Relaxed point defects in AgSnCuZnTe4 (I-4)

Each is one defect in a periodic cell, named by the atoms that it adds and removes. Nearby atoms may have rearranged, and its site needn't be the most stable one. Unless it was free, the lattice is the bulk crystal's, which may come from another functional.

One Zn vacancy (Ag8Cu8Sn8Te32Zn7), relaxed in r2SCAN:
63
Lattice="-12.5363 0 0 0 -12.5363 0 18.8044 18.8044 12.3805" pbc="T T T"
Ag -12.533 -12.527 0
Ag -0.003 -6.278 0
Te -4.745 -4.667 1.636
Te -7.792 -1.601 1.636
Te -1.524 -7.873 1.694
Te -7.774 -7.833 1.682
Te 1.512 -4.69 1.7
Te -1.512 -1.578 1.7
Te -4.762 1.565 1.682
Te 1.524 1.604 1.694
Zn 3.114 -6.283 3.116
Zn -3.149 -6.248 3.074
Cu -6.268 -3.134 3.056
Cu 0 -3.134 3.095
Zn -3.114 0.015 3.116
Zn 3.149 -0.02 3.074
Cu -6.268 3.134 3.095
Cu 0 3.134 3.135
Te 4.738 -4.659 4.497
Te -1.556 -4.646 4.49
Te -4.738 -1.61 4.497
Te 1.556 -1.622 4.49
Te 4.699 1.628 4.509
Te -4.699 4.64 4.509
Te -1.533 1.611 4.555
Te 1.533 4.657 4.555
Ag 9.393 -3.131 6.19
Sn 0.089 0.028 6.238
Sn 6.272 0.025 6.192
Sn -0.089 6.241 6.238
Sn 6.264 6.243 6.192
Ag 3.144 9.399 6.19
Ag 3.056 3.035 6.273
Ag 9.48 3.233 6.273
Te 7.908 1.551 7.883
Te 4.628 4.717 7.883
Te 1.607 7.805 7.863
Te 7.885 7.797 7.879
Te 4.652 11.007 7.879
Te 10.93 10.999 7.863
Te 1.484 1.601 8.015
Te 11.052 4.667 8.015
Cu 9.427 6.217 9.237
Cu 3.109 12.587 9.237
Zn 6.268 3.134 9.294
Cu 3.083 6.244 9.333
Zn 6.268 9.402 9.285
Zn 12.536 9.402 9.277
Cu 9.453 12.561 9.333
Te 14.069 4.618 10.556
Te 11.003 14.186 10.556
Te 7.865 4.741 10.708
Te 4.663 7.786 10.692
Te 10.953 7.762 10.688
Te 7.873 11.019 10.692
Te 14.12 11.042 10.688
Te 4.671 14.064 10.708
Ag 12.636 6.19 12.298
Ag 12.437 12.614 12.298
Sn 9.43 15.581 12.333
Sn 15.643 15.759 12.333
Sn 9.427 9.398 12.378
Sn 15.646 9.406 12.378
